Relaxed structures from a DFT study of interstitial O at the coincidence interface of B20 CoSi(001) with O-terminated α-quartz SiO2(0001)

They can include metastable forms and reference structures, such as a clean host or a free molecule. Learned potentials proposed many of the starting structures, and made any amorphous part.

A slab (Co81O85Si116, net moment 17.8 μB), relaxed in r2SCAN with the first 53 atoms held:
282
Lattice="8.7644 0 0 -4.3822 17.5288 0 0 0 35.24" pbc="T T F"
Si 1.779 1.91 15.223
Si 1.935 6.838 15.227
Si 5.923 9.866 15.174
Si 1.665 12.05 15.224
Si -2.712 14.77 15.237
Si 5.79 0.029 15.268
Si 5.902 5.007 15.296
O 5.599 11.293 15.894
O 2.257 5.487 15.989
O 2.32 0.68 16.086
O -2.026 13.551 16.119
O 5.605 1.396 16.151
O 0.958 2.953 16.174
O -3.425 15.816 16.23
O 1.158 16.252 16.186
O 5.63 6.295 16.271
O 6.083 8.739 16.335
O 1.351 13.187 16.349
O 1.503 8 16.36
O 1.635 10.843 16.373
O 6.093 3.86 16.478
Si -2.283 12.115 17.011
Si 5.41 2.585 17.376
Si 5.689 7.503 17.513
Co 2.191 9.478 17.699
Si 1.246 11.928 17.727
Si 1.324 3.064 17.773
Si 1.353 16.142 17.834
Si -3.097 16.15 17.826
Co 2.169 0.791 17.932
Co 6.529 5.221 17.875
Co 2.159 5.287 17.875
Si 1.224 7.343 17.906
Co -2.199 9.685 18.043
Co 2.145 14.01 18.05
Co 6.538 0.801 18.093
Co -2.212 14.024 18.121
Si -0.047 0.686 18.599
Si -0.047 5.081 18.567
Si -0.059 9.455 18.641
Si 4.325 13.792 18.649
Co 3.506 2.916 18.703
Si 4.292 5.077 18.677
Si 4.324 9.534 18.676
Co -0.844 11.763 18.687
Si 4.316 0.619 18.761
Co 7.871 2.94 18.836
Co -0.959 7.318 18.767
Co 3.523 7.393 18.766
Si -0.055 13.936 18.759
Co 3.342 11.687 18.855
Co -0.933 16.084 18.909
Co 3.48 16.097 18.883
O 3.846 3.489 6.538
O -0.76 5.772 6.505
O 3.692 8.125 6.612
O -0.448 11.112 6.557
O -0.419 16.075 6.573
O 7.138 1.268 6.733
O 3.515 12.852 6.781
O 1.09 4.451 7.748
O 6.396 2.264 7.755
O 1.15 9.532 7.789
O 1.086 14.443 7.926
O 2.407 15.054 7.933
O 2.389 5.029 8.037
Si -0.181 5.533 7.993
Si 3.533 3.785 8.101
Si 3.533 8.799 8.072
O 2.457 10.096 8.08
Si -0.072 10.658 8.058
Si 3.468 13.756 8.113
Si -0.099 15.625 8.086
Si 7.651 1.364 8.268
O 4.855 14.469 8.533
O 0.301 2 8.614
O 4.867 9.469 8.676
O 0.432 6.813 8.757
O -1.313 9.951 8.804
O -1.332 14.92 8.847
O 2.895 2.534 8.914
O 4.76 4.419 8.934
O 7.417 4.908 8.924
O 0.47 11.815 9.041
O 0.452 16.809 9.04
O 3.005 7.641 9.075
O 7.365 0.18 9.313
O 2.987 12.824 9.346
Si 6.144 9.568 9.649
Si -2.713 14.601 9.603
Si 1.509 2.204 9.672
Si 6.117 4.528 9.796
Si 1.616 7.202 9.772
Si 1.66 12.227 10.037
Si 1.665 17.112 10.048
O 6.436 8.157 10.389
O -2.511 13.23 10.438
O 1.643 0.849 10.519
O 6.431 3.11 10.528
O 1.103 8.463 10.645
O 1.169 3.417 10.683
O -3.093 15.763 10.658
O 1.902 5.981 10.79
O 5.814 10.661 10.802
O 2.12 15.774 10.826
O 5.87 5.644 10.948
O 2.12 10.938 10.898
O 5.53 0.692 11.111
O 1.071 13.341 11.062
Si -2.837 12.094 11.52
Si -2.985 17.127 11.494
Si 1.472 4.679 11.627
Si 6.085 7.118 11.561
Si 1.506 9.652 11.634
Si 5.979 2.115 11.723
Si 1.544 14.668 11.844
O 4.732 7.6 12.309
O 4.551 12.432 12.308
O 0.128 10.053 12.37
O 4.407 17.282 12.363
O 4.731 2.749 12.515
O 0.102 4.942 12.45
O -1.695 17.081 12.464
O 2.692 4.415 12.649
O -1.659 12.01 12.646
O 0.271 15.274 12.617
O 7.236 1.896 12.722
O -1.486 7.054 12.671
O 2.617 9.187 12.704
O 2.718 14.291 12.895
Si 8.18 0.796 13.449
Si 3.838 8.403 13.372
Si -0.638 11.013 13.387
Si -0.65 16.326 13.415
Si 3.779 3.596 13.491
Si -0.539 6.011 13.469
Si 3.831 13.284 13.467
O 0.699 1.521 14.086
O 0.285 17.455 14.109
O 0.655 6.792 14.223
O 4.75 9.492 14.163
O 0.442 11.906 14.205
O 4.721 4.652 14.303
O 4.941 14.137 14.267
O -1.427 10.051 14.434
O 3.053 2.633 14.541
O 3.242 7.378 14.456
O 3.068 12.245 14.478
O -1.493 15.451 14.476
O 7.267 0.055 14.585
O 7.304 5.21 14.551
Co 1.252 2.032 20.021
Si 6.476 4.248 20.005
Si 2.144 4.279 20.013
Co 1.257 6.414 20.049
Co 5.62 6.397 20.031
Si 2.135 8.65 20.032
Co 1.225 10.75 19.997
Co 5.622 2.048 20.084
Si 6.482 8.629 20.067
Co 5.623 10.806 20.123
Si -2.288 12.99 20.102
Si 2.113 13.035 20.12
Co -3.167 15.181 20.122
Si -2.28 17.411 20.116
Si 2.131 17.411 20.125
Co 1.241 15.186 20.172
Si 3.477 2.071 20.88
Si 7.875 2.068 20.898
Co 4.373 4.194 20.941
Si -0.891 6.441 20.856
Si 3.489 6.449 20.869
Si -0.91 10.833 20.863
Si 3.486 10.826 20.919
Co 0.021 4.189 20.959
Co 0.001 8.592 20.973
Co 4.388 8.585 20.981
Co 0.013 12.943 21.006
Co 4.358 12.948 21.046
Si -0.916 15.202 20.969
Si 3.492 15.201 20.951
Co 0.012 17.349 21.041
Co 4.376 17.354 21.032
Co 2.164 0.756 22.249
Co 2.181 5.118 22.212
Co 6.562 5.115 22.176
Co -2.201 9.509 22.233
Co 2.179 9.524 22.221
Co 6.573 0.757 22.267
Si 1.306 2.879 22.292
Si 5.667 2.887 22.284
Si 1.306 7.254 22.259
Si 5.695 7.253 22.27
Si 1.297 11.631 22.331
Si 5.701 11.648 22.338
Co -2.216 13.877 22.279
Co 2.201 13.876 22.291
Si -3.091 16.021 22.345
Si 1.301 16.028 22.372
Co 7.792 2.948 23.144
Si -0.078 5.086 23.07
Si 4.311 5.064 23.079
Co -0.945 7.328 23.131
Co 3.44 7.305 23.126
Si -0.082 9.465 23.121
Si 4.316 9.45 23.125
Si -0.069 13.843 23.131
Si -0.074 0.69 23.165
Si 4.273 0.691 23.172
Co 3.441 2.917 23.155
Co -0.934 11.676 23.186
Co 3.429 11.709 23.232
Si 4.331 13.829 23.197
Co -0.966 16.11 23.18
Co 3.424 16.074 23.213
Co 1.232 2.017 24.45
Co 5.604 2.007 24.406
Si 2.112 4.229 24.444
Co 1.236 6.377 24.381
Co 5.624 6.384 24.396
Co 1.29 10.704 24.441
Co 5.63 10.757 24.45
Si 6.505 4.262 24.497
Si 2.137 8.583 24.476
Si 6.531 8.633 24.534
Co 1.311 15.123 24.471
Co -3.157 15.167 24.492
Si -2.245 12.996 24.573
Si -2.287 17.385 24.621
Si 2.103 17.389 24.606
Si 2.158 12.951 24.666
Si -0.907 15.165 25.191
Si 3.469 2.095 25.344
Si 7.867 2.116 25.295
Co -0.014 4.244 25.31
Co 4.376 4.213 25.312
Si 3.507 6.441 25.282
Si -0.869 6.452 25.29
Co 4.391 8.541 25.314
Co 0.003 8.585 25.335
Co -0.027 13.028 25.306
Si 3.518 10.792 25.423
Si -0.791 10.852 25.419
Si 3.534 15.111 25.423
Co 4.303 17.397 25.376
Co 4.446 12.884 25.503
Co -0.031 17.362 25.469
Co 2.143 5.157 26.49
Co 6.476 1.017 26.649
Co 6.548 5.182 26.578
Co 2.215 9.366 26.604
Co 2.152 0.826 26.712
Co -2.212 9.576 26.657
Co -2.159 13.984 26.716
Co 1.125 11.468 26.841
Co 2.214 16.293 26.784
Si 1.234 2.968 26.866
Si 1.246 7.262 26.887
Si 5.644 7.287 26.86
Co 2.206 13.701 26.858
Si 5.621 3.075 26.971
Co 0.244 15.148 27.094
Si -2.895 11.697 27.177
Co -3.884 16.066 27.343
Co 7.842 3.055 27.448
Co -0.941 7.332 27.422
Si -1.609 16.301 27.364
Si -0.125 0.87 27.453
Si 4.354 0.937 27.515
Co 3.395 3.106 27.504
Si 4.4 5.172 27.461
Co 3.428 7.221 27.457
Si 4.349 9.331 27.531
Si -0.053 5.17 27.565
Si -0.106 9.445 27.578
Co 3.37 11.442 27.624
Si -0.278 13.021 27.589
Si 4.453 13.718 27.667
O 4.95 12.3 28.549
Si 2.849 15.203 28.595
Si 2.411 5.508 28.77
Si 1.742 10.335 28.783

A slab (Co81O85Si116, net moment 17.5 μB), relaxed in r2SCAN with the first 53 atoms held:
282
Lattice="8.7644 0 0 -4.3822 17.5288 0 0 0 35.24" pbc="T T F"
Si 1.779 1.91 15.223
Si 1.935 6.838 15.227
Si 5.923 9.866 15.174
Si 1.665 12.05 15.224
Si -2.712 14.77 15.237
Si 5.79 0.029 15.268
Si 5.902 5.007 15.296
O 5.599 11.293 15.894
O 2.257 5.487 15.989
O 2.32 0.68 16.086
O -2.026 13.551 16.119
O 5.605 1.396 16.151
O 0.958 2.953 16.174
O -3.425 15.816 16.23
O 1.158 16.252 16.186
O 5.63 6.295 16.271
O 6.083 8.739 16.335
O 1.351 13.187 16.349
O 1.503 8 16.36
O 1.635 10.843 16.373
O 6.093 3.86 16.478
Si -2.283 12.115 17.011
Si 5.41 2.585 17.376
Si 5.689 7.503 17.513
Co 2.191 9.478 17.699
Si 1.246 11.928 17.727
Si 1.324 3.064 17.773
Si 1.353 16.142 17.834
Si -3.097 16.15 17.826
Co 2.169 0.791 17.932
Co 6.529 5.221 17.875
Co 2.159 5.287 17.875
Si 1.224 7.343 17.906
Co -2.199 9.685 18.043
Co 2.145 14.01 18.05
Co 6.538 0.801 18.093
Co -2.212 14.024 18.121
Si -0.047 0.686 18.599
Si -0.047 5.081 18.567
Si -0.059 9.455 18.641
Si 4.325 13.792 18.649
Co 3.506 2.916 18.703
Si 4.292 5.077 18.677
Si 4.324 9.534 18.676
Co -0.844 11.763 18.687
Si 4.316 0.619 18.761
Co 7.871 2.94 18.836
Co -0.959 7.318 18.767
Co 3.523 7.393 18.766
Si -0.055 13.936 18.759
Co 3.342 11.687 18.855
Co -0.933 16.084 18.909
Co 3.48 16.097 18.883
O 3.844 3.488 6.537
O -0.76 5.773 6.504
O 3.69 8.125 6.609
O -0.448 11.113 6.556
O -0.416 16.075 6.572
O 7.139 1.266 6.731
O 3.516 12.845 6.784
O 1.09 4.45 7.746
O 6.397 2.263 7.752
O 1.15 9.533 7.787
O 1.086 14.44 7.925
O 2.407 15.053 7.932
O 2.389 5.027 8.038
Si -0.182 5.532 7.992
Si 3.532 3.784 8.1
Si 3.532 8.798 8.069
O 2.457 10.096 8.079
Si -0.073 10.657 8.056
Si 3.467 13.755 8.113
Si -0.098 15.622 8.084
Si 7.65 1.363 8.267
O 4.854 14.469 8.532
O 0.301 1.998 8.613
O 4.867 9.467 8.674
O 0.431 6.811 8.757
O -1.312 9.949 8.802
O -1.333 14.916 8.842
O 2.894 2.532 8.912
O 4.759 4.417 8.933
O 7.416 4.906 8.922
O 0.469 11.814 9.041
O 0.45 16.806 9.041
O 3.004 7.64 9.072
O 7.363 0.179 9.312
O 2.986 12.823 9.345
Si 6.144 9.566 9.647
Si -2.713 14.601 9.602
Si 1.508 2.204 9.671
Si 6.117 4.527 9.794
Si 1.615 7.202 9.771
Si 1.658 12.228 10.036
Si 1.664 17.111 10.047
O 6.435 8.156 10.388
O -2.512 13.23 10.438
O 1.641 0.851 10.521
O 6.431 3.109 10.526
O 1.103 8.465 10.64
O 1.17 3.421 10.679
O -3.091 15.764 10.655
O 1.901 5.983 10.792
O 5.813 10.66 10.798
O 2.121 15.775 10.826
O 5.871 5.643 10.946
O 2.118 10.94 10.899
O 5.528 0.692 11.11
O 1.068 13.344 11.059
Si -2.835 12.092 11.518
Si -2.983 17.127 11.493
Si 1.473 4.679 11.626
Si 6.087 7.116 11.56
Si 1.507 9.651 11.633
Si 5.98 2.114 11.722
Si 1.545 14.668 11.844
O 4.735 7.596 12.312
O 4.554 12.429 12.311
O 0.131 10.048 12.374
O 4.41 17.278 12.365
O 4.734 2.748 12.516
O 0.104 4.94 12.451
O -1.692 17.08 12.462
O 2.693 4.413 12.647
O -1.655 12.008 12.641
O 0.274 15.273 12.62
O 7.238 1.893 12.719
O -1.483 7.053 12.668
O 2.621 9.185 12.698
O 2.72 14.288 12.891
Si 8.181 0.794 13.448
Si 3.84 8.401 13.371
Si -0.637 11.011 13.387
Si -0.649 16.326 13.415
Si 3.78 3.595 13.49
Si -0.537 6.009 13.468
Si 3.833 13.282 13.467
O 0.699 1.521 14.086
O 0.284 17.456 14.109
O 0.655 6.791 14.223
O 4.75 9.492 14.162
O 0.442 11.906 14.204
O 4.721 4.652 14.303
O 4.941 14.137 14.266
O -1.427 10.051 14.434
O 3.053 2.633 14.54
O 3.241 7.379 14.456
O 3.068 12.245 14.478
O -1.494 15.452 14.476
O 7.267 0.054 14.585
O 7.303 5.21 14.551
Co 1.252 2.034 20.025
Si 6.477 4.248 20.009
Si 2.147 4.278 20.019
Co 5.621 6.395 20.034
Si 2.136 8.648 20.029
Co 1.223 10.751 19.994
Co 5.621 2.049 20.087
Co 1.26 6.406 20.053
Si 6.484 8.628 20.071
Co 5.627 10.804 20.119
Si -2.289 12.989 20.098
Si 2.109 13.036 20.115
Co -3.168 15.184 20.119
Si -2.28 17.415 20.114
Si 2.13 17.413 20.126
Co 1.239 15.19 20.171
Si 3.478 2.076 20.885
Si 7.874 2.071 20.903
Co 4.375 4.195 20.948
Si -0.888 6.439 20.858
Si 3.491 6.447 20.876
Si -0.914 10.828 20.862
Si 3.491 10.822 20.911
Si 3.489 15.204 20.95
Co 0.022 4.188 20.966
Co 0.009 8.587 20.966
Co 4.387 8.58 20.981
Co 0.005 12.946 20.998
Co 4.359 12.948 21.035
Si -0.917 15.204 20.966
Co 0.009 17.352 21.044
Co 4.374 17.36 21.032
Co 2.181 5.114 22.221
Co 6.567 5.114 22.182
Co -2.214 9.503 22.235
Co 2.187 9.518 22.21
Co 2.168 0.761 22.251
Co 6.57 0.762 22.271
Si 1.308 2.884 22.304
Si 5.667 2.89 22.294
Si 1.314 7.249 22.264
Si 5.695 7.249 22.277
Si 1.289 11.627 22.302
Si 5.701 11.644 22.341
Co -2.217 13.877 22.269
Co 2.188 13.877 22.285
Si -3.09 16.027 22.328
Si 1.293 16.029 22.376
Si -0.071 5.083 23.085
Si 4.313 5.069 23.091
Co -0.939 7.311 23.127
Co 3.454 7.304 23.133
Si -0.091 9.463 23.092
Si 4.334 9.454 23.133
Si -0.083 13.847 23.127
Si -0.076 0.695 23.169
Si 4.278 0.695 23.176
Co 3.442 2.926 23.171
Co 7.789 2.953 23.155
Co -0.935 11.682 23.185
Co 3.432 11.692 23.187
Si 4.323 13.822 23.179
Co -0.967 16.119 23.183
Co 3.409 16.076 23.207
Co 5.604 2.008 24.423
Co 1.25 6.38 24.404
Co 5.635 6.376 24.412
Si 2.162 8.605 24.444
Co 1.278 10.706 24.403
Co -3.159 15.172 24.447
Co 1.24 2.024 24.457
Si 2.124 4.239 24.49
Si 6.512 4.262 24.526
Si 6.52 8.619 24.504
Co 5.641 10.771 24.497
Co 1.281 15.126 24.501
Si 2.119 12.937 24.557
Si -2.244 13.012 24.576
Si -2.291 17.388 24.625
Si 2.106 17.385 24.62
Si -0.944 15.187 25.209
Si 3.471 2.08 25.346
Si 7.874 2.104 25.304
Co -0.005 4.239 25.328
Co 4.378 4.224 25.338
Si 3.528 6.443 25.311
Si -0.871 6.457 25.305
Co 0.003 8.596 25.285
Co 4.397 8.551 25.344
Co -0.064 13.05 25.322
Si 3.499 10.849 25.372
Si -0.802 10.85 25.414
Si 3.557 15.137 25.403
Co 4.296 17.394 25.359
Co 4.446 12.936 25.451
Co -0.016 17.338 25.482
Co 2.176 5.16 26.574
Co 6.562 5.202 26.613
Si 1.307 7.334 26.628
Co 2.241 9.444 26.559
Co -2.178 9.483 26.612
Co 2.162 0.802 26.715
Co 6.482 0.987 26.654
Co 2.129 13.699 26.671
Co -2.297 14.135 26.719
Co 1.129 11.499 26.8
Si 1.254 2.962 26.891
Si 5.665 7.285 26.935
Co 2.261 16.247 26.873
Si 5.633 3.084 27.004
Si 5.711 11.51 27.133
Co 0.193 15.053 27.138
Co -3.851 16.108 27.336
Si -0.118 0.852 27.447
Co 7.841 3.016 27.447
Si 4.37 0.931 27.508
Co 3.436 3.038 27.473
Si 4.311 5.174 27.527
Co -0.835 7.35 27.484
Co 3.414 7.303 27.488
Si 4.361 9.422 27.545
Si -0.049 9.503 27.513
Co 3.501 11.628 27.518
Si -1.586 16.302 27.467
Si -0.069 5.098 27.582
Si -0.343 12.946 27.597
Si 4.193 13.887 27.613
O -1.938 12.483 28.018
Si 1.62 6.341 28.744
Si 1.935 10.455 28.727
Si 2.021 14.9 28.682

A slab (Co81O85Si116, net moment 16.7 μB), relaxed in r2SCAN with the first 53 atoms held:
282
Lattice="8.7644 0 0 -4.3822 17.5288 0 0 0 35.24" pbc="T T F"
Si 1.779 1.91 15.223
Si 1.935 6.838 15.227
Si 5.923 9.866 15.174
Si 1.665 12.05 15.224
Si -2.712 14.77 15.237
Si 5.79 0.029 15.268
Si 5.902 5.007 15.296
O 5.599 11.293 15.894
O 2.257 5.487 15.989
O 2.32 0.68 16.086
O -2.026 13.551 16.119
O 5.605 1.396 16.151
O 0.958 2.953 16.174
O -3.425 15.816 16.23
O 1.158 16.252 16.186
O 5.63 6.295 16.271
O 6.083 8.739 16.335
O 1.351 13.187 16.349
O 1.503 8 16.36
O 1.635 10.843 16.373
O 6.093 3.86 16.478
Si -2.283 12.115 17.011
Si 5.41 2.585 17.376
Si 5.689 7.503 17.513
Co 2.191 9.478 17.699
Si 1.246 11.928 17.727
Si 1.324 3.064 17.773
Si 1.353 16.142 17.834
Si -3.097 16.15 17.826
Co 2.169 0.791 17.932
Co 6.529 5.221 17.875
Co 2.159 5.287 17.875
Si 1.224 7.343 17.906
Co -2.199 9.685 18.043
Co 2.145 14.01 18.05
Co 6.538 0.801 18.093
Co -2.212 14.024 18.121
Si -0.047 0.686 18.599
Si -0.047 5.081 18.567
Si -0.059 9.455 18.641
Si 4.325 13.792 18.649
Co 3.506 2.916 18.703
Si 4.292 5.077 18.677
Si 4.324 9.534 18.676
Co -0.844 11.763 18.687
Si 4.316 0.619 18.761
Co 7.871 2.94 18.836
Co -0.959 7.318 18.767
Co 3.523 7.393 18.766
Si -0.055 13.936 18.759
Co 3.342 11.687 18.855
Co -0.933 16.084 18.909
Co 3.48 16.097 18.883
O 3.846 3.496 6.537
O -0.758 5.773 6.503
O 3.689 8.121 6.611
O -0.442 11.123 6.56
O -0.392 16.181 6.609
O 7.13 1.285 6.724
O 3.468 12.958 6.708
O 6.384 2.272 7.753
O 1.078 4.444 7.757
O 1.139 9.523 7.784
O 2.352 15.031 7.896
O 2.378 5.024 8.034
Si -0.191 5.532 7.994
O 1.036 14.419 8.021
Si 3.524 3.782 8.1
Si 3.523 8.79 8.071
O 2.445 10.085 8.078
Si -0.081 10.65 8.059
Si 3.44 13.763 8.105
Si -0.118 15.64 8.1
Si 7.635 1.365 8.263
O 4.827 14.461 8.54
O 0.284 1.997 8.622
O 4.852 9.468 8.681
O 0.422 6.811 8.761
O -1.327 9.938 8.789
O -1.363 14.915 8.824
O 2.882 2.529 8.905
O 4.747 4.415 8.941
O 7.404 4.908 8.921
O 2.998 7.631 9.073
O 0.456 11.794 9.06
O 0.414 16.818 9.073
O 7.341 0.172 9.295
O 2.975 12.816 9.331
Si 6.136 9.56 9.647
Si -2.731 14.595 9.6
Si 1.5 2.197 9.67
Si 6.108 4.524 9.797
Si 1.608 7.197 9.774
Si 1.656 12.221 10.037
Si 1.652 17.112 10.054
O 6.428 8.148 10.384
O -2.52 13.222 10.431
O 1.639 0.839 10.511
O 6.427 3.105 10.525
O 1.101 8.461 10.645
O 1.169 3.408 10.688
O -3.1 15.754 10.662
O 1.894 5.974 10.789
O 5.816 10.653 10.802
O 2.116 15.766 10.813
O 2.128 10.934 10.897
O 5.865 5.637 10.953
O 5.54 0.688 11.13
O 1.072 13.332 11.069
Si -2.838 12.089 11.517
Si -2.987 17.122 11.492
Si 1.47 4.673 11.628
Si 6.084 7.112 11.561
Si 1.509 9.65 11.633
Si 5.983 2.118 11.73
Si 1.545 14.664 11.841
O 4.734 7.596 12.315
O 4.552 12.428 12.31
O 0.132 10.054 12.37
O 4.404 17.284 12.361
O 4.734 2.75 12.518
O 0.102 4.935 12.454
O -1.696 17.077 12.461
O 2.692 4.414 12.648
O -1.656 12.009 12.64
O 0.275 15.275 12.615
O 7.242 1.905 12.727
O -1.482 7.051 12.665
O 2.618 9.182 12.703
O 2.723 14.293 12.89
Si 8.181 0.798 13.449
Si 3.84 8.401 13.373
Si -0.637 11.013 13.386
Si -0.65 16.325 13.413
Si 3.779 3.597 13.492
Si -0.537 6.008 13.468
Si 3.832 13.283 13.465
O 0.701 1.519 14.086
O 0.283 17.454 14.11
O 0.656 6.791 14.221
O 4.749 9.493 14.164
O 0.44 11.907 14.207
O 4.72 4.653 14.304
O 4.941 14.137 14.267
O -1.429 10.051 14.431
O 3.054 2.634 14.542
O 3.243 7.378 14.459
O 3.066 12.247 14.476
O -1.493 15.45 14.474
O 7.266 0.056 14.584
O 7.303 5.211 14.552
Co 1.252 2.035 20.022
Si 6.477 4.249 20.007
Si 2.147 4.278 20.017
Co 5.62 6.396 20.033
Si 2.138 8.649 20.03
Co 1.224 10.751 19.995
Co 5.622 2.05 20.085
Co 1.258 6.406 20.055
Si 6.484 8.629 20.07
Co 5.625 10.805 20.122
Si -2.289 12.989 20.099
Si 2.109 13.035 20.117
Co -3.17 15.18 20.121
Si -2.281 17.414 20.114
Si 2.13 17.413 20.125
Co 1.239 15.188 20.171
Si 3.477 2.074 20.883
Si 7.874 2.07 20.9
Co 4.374 4.194 20.945
Si -0.89 6.439 20.858
Si 3.493 6.448 20.876
Si -0.912 10.831 20.864
Si 3.49 10.824 20.915
Si 3.487 15.203 20.949
Co 0.023 4.188 20.964
Co 0.009 8.587 20.968
Co 4.388 8.583 20.982
Co 0.006 12.945 21.001
Co 4.359 12.948 21.04
Si -0.918 15.202 20.967
Co 0.01 17.352 21.039
Co 4.372 17.358 21.027
Co 2.163 0.76 22.248
Co 2.18 5.114 22.216
Co 6.567 5.113 22.18
Co -2.21 9.505 22.236
Co 2.187 9.522 22.215
Co 6.57 0.761 22.269
Si 1.309 2.882 22.299
Si 5.668 2.891 22.287
Si 5.696 7.249 22.276
Si 1.315 7.25 22.266
Si 1.291 11.632 22.314
Si 5.701 11.645 22.346
Co -2.222 13.879 22.272
Co 2.19 13.876 22.286
Si -3.096 16.026 22.332
Si 1.293 16.028 22.369
Co 7.791 2.952 23.15
Si -0.07 5.084 23.083
Si 4.313 5.067 23.089
Co -0.937 7.312 23.124
Co 3.456 7.302 23.132
Si -0.086 9.466 23.098
Si 4.334 9.454 23.134
Si -0.085 13.844 23.131
Si -0.073 0.693 23.163
Si 4.27 0.695 23.169
Co 3.439 2.928 23.167
Co -0.934 11.681 23.19
Co 3.425 11.702 23.205
Si 4.319 13.826 23.184
Co -0.976 16.114 23.176
Co 3.416 16.08 23.206
Co 5.602 2.011 24.411
Co 1.252 6.378 24.403
Co 5.637 6.372 24.408
Si 2.165 8.602 24.446
Co 1.287 10.708 24.415
Co 1.234 2.02 24.454
Si 2.123 4.235 24.49
Si 6.511 4.261 24.522
Si 6.526 8.615 24.502
Co 5.646 10.766 24.495
Co 1.285 15.123 24.469
Co -3.173 15.171 24.466
Si -2.246 13.009 24.577
Si 2.126 12.951 24.631
Si -2.293 17.389 24.612
Si 2.098 17.391 24.595
Si -0.936 15.186 25.197
Si 3.469 2.076 25.343
Si 7.872 2.112 25.299
Co -0.007 4.241 25.326
Co 4.379 4.217 25.336
Si 3.529 6.435 25.307
Si -0.869 6.456 25.303
Co 4.404 8.54 25.34
Co 0.009 8.592 25.287
Co -0.072 13.054 25.326
Si 3.51 10.828 25.374
Si -0.787 10.855 25.427
Co 4.438 12.929 25.447
Si 3.516 15.126 25.406
Co 4.302 17.387 25.369
Co -0.032 17.349 25.462
Co 6.478 1.001 26.637
Co 2.179 5.153 26.573
Co 6.562 5.197 26.609
Si 1.312 7.327 26.63
Co 2.249 9.432 26.563
Co -2.16 9.47 26.61
Co 2.14 0.802 26.705
Co -2.293 14.138 26.735
Co 1.149 11.504 26.816
Co 2.126 13.725 26.8
Co 2.146 16.275 26.768
Si 1.251 2.969 26.885
Si 5.67 7.274 26.933
Si 5.627 3.083 27.014
Co 0.161 15.089 27.12
Si 5.743 11.465 27.166
Si -0.122 0.875 27.448
Co 7.838 3.025 27.446
Co -3.976 16.08 27.377
Si -1.653 16.305 27.435
Si 4.362 0.902 27.506
Co 3.431 3.022 27.473
Si 4.31 5.162 27.527
Co -0.831 7.343 27.483
Co 3.418 7.287 27.488
Si 4.375 9.386 27.546
Si -0.035 9.495 27.513
Co 3.535 11.565 27.531
Si -0.066 5.1 27.581
Si -0.324 12.955 27.588
Si 4.297 13.72 27.599
O -1.91 12.467 28.026
Si 2.741 15.238 28.621
Si 1.633 6.327 28.746
Si 1.936 10.439 28.729
